Relaxed point defects in AuRuTe4 (P2/m)

Each is one defect in a periodic cell, named by the atoms that it adds and removes. Nearby atoms may have rearranged, and its site needn't be the most stable one. Unless it was free, the lattice is the bulk crystal's, which may come from another functional.

One Te vacancy (Au8Ru8Te31), relaxed in r2SCAN+rVV10:
47
Lattice="0.1144 -8.0661 -7.3211 -0.1144 -8.0661 7.3211 -10.7796 0 7.3201" pbc="T T T"
Te -1.395 -8.066 -4.428
Ru -0.003 -10.169 -3.702
Ru -0.003 -5.963 -3.702
Te -3.755 -8.066 -2.816
Te -1.124 -10.092 -1.342
Te -1.124 -6.041 -1.342
Au -10.639 -8.066 -0.015
Au -5.413 -8.066 0.003
Te -4.137 -14.108 1.326
Te -4.203 -10.062 1.318
Te -4.203 -6.07 1.318
Te -4.137 -2.024 1.326
Te -9.41 -10.038 1.351
Te -9.41 -6.094 1.351
Te -6.905 -12.098 2.8
Te -1.556 -12.105 2.791
Te -1.558 -8.066 2.76
Te -6.905 -4.034 2.8
Te -1.556 -4.027 2.791
Te -7.168 -8.066 3.29
Ru -0.058 -10.083 3.619
Ru -0.058 -6.05 3.619
Ru -5.393 -14.104 3.665
Ru -5.399 -10.062 3.652
Ru -5.399 -6.07 3.652
Ru -5.393 -2.028 3.665
Te -3.865 -8.066 4.44
Te -9.197 -12.1 4.502
Te -3.892 -12.074 4.504
Te -3.892 -4.058 4.504
Te -9.197 -4.033 4.502
Te -6.676 -14.104 5.988
Te -6.677 -10.057 6.002
Te -1.289 -10.083 5.977
Te -6.677 -6.075 6.002
Te -1.289 -6.049 5.977
Te -6.676 -2.029 5.988
Au -10.65 -8.066 7.218
Au -10.707 -12.12 7.312
Au -5.478 -12.09 7.318
Au -5.436 -8.066 7.323
Au -10.707 -4.012 7.312
Au -5.478 -4.043 7.318
Te -9.533 -10.08 8.632
Te -9.533 -6.052 8.632
Te -7.01 -8.066 10.165
Te -9.337 -8.066 11.811

One Au vacancy (Au7Ru8Te32), relaxed in r2SCAN+rVV10:
47
Lattice="0.1144 -8.0661 -7.3211 -0.1144 -8.0661 7.3211 -10.7796 0 7.3201" pbc="T T T"
Te -1.543 -8.066 -4.592
Ru 0.012 -10.058 -3.792
Ru 0.012 -6.074 -3.792
Te -3.768 -8.066 -2.85
Te -1.195 -10.03 -1.399
Te -1.195 -6.102 -1.399
Au 0 -11.971 0
Au -5.307 -8.066 -0.004
Au 0 -8.066 0
Au 0 -4.161 0
Au -5.333 -4.033 0
Te -9.653 -9.996 1.113
Te -9.653 -6.136 1.113
Te -4.15 -14.113 1.323
Te -4.11 -10.091 1.332
Te -4.11 -6.041 1.332
Te -4.15 -2.02 1.323
Te -6.906 -12.087 2.785
Te -6.892 -8.066 2.764
Te -6.906 -4.045 2.785
Te -1.57 -12.026 2.875
Te -1.57 -4.106 2.875
Te -1.548 -8.066 2.95
Ru -5.39 -14.089 3.66
Ru -5.39 -10.074 3.66
Ru -5.39 -6.058 3.66
Ru -5.39 -2.043 3.66
Te -9.21 -12.026 4.446
Te -9.231 -8.066 4.37
Te -9.21 -4.106 4.446
Te -3.874 -12.087 4.535
Te -3.874 -4.045 4.535
Te -3.888 -8.066 4.556
Te -6.63 -14.113 5.997
Te -6.669 -10.091 5.988
Te -6.669 -6.041 5.988
Te -6.63 -2.02 5.997
Te -1.126 -9.996 6.207
Te -1.126 -6.136 6.207
Au -5.473 -8.066 7.324
Au -5.447 -4.033 7.321
Te -9.585 -10.03 8.719
Te -9.585 -6.102 8.719
Te -7.012 -8.066 10.17
Ru -10.792 -10.058 11.112
Ru -10.792 -6.074 11.112
Te -9.237 -8.066 11.912
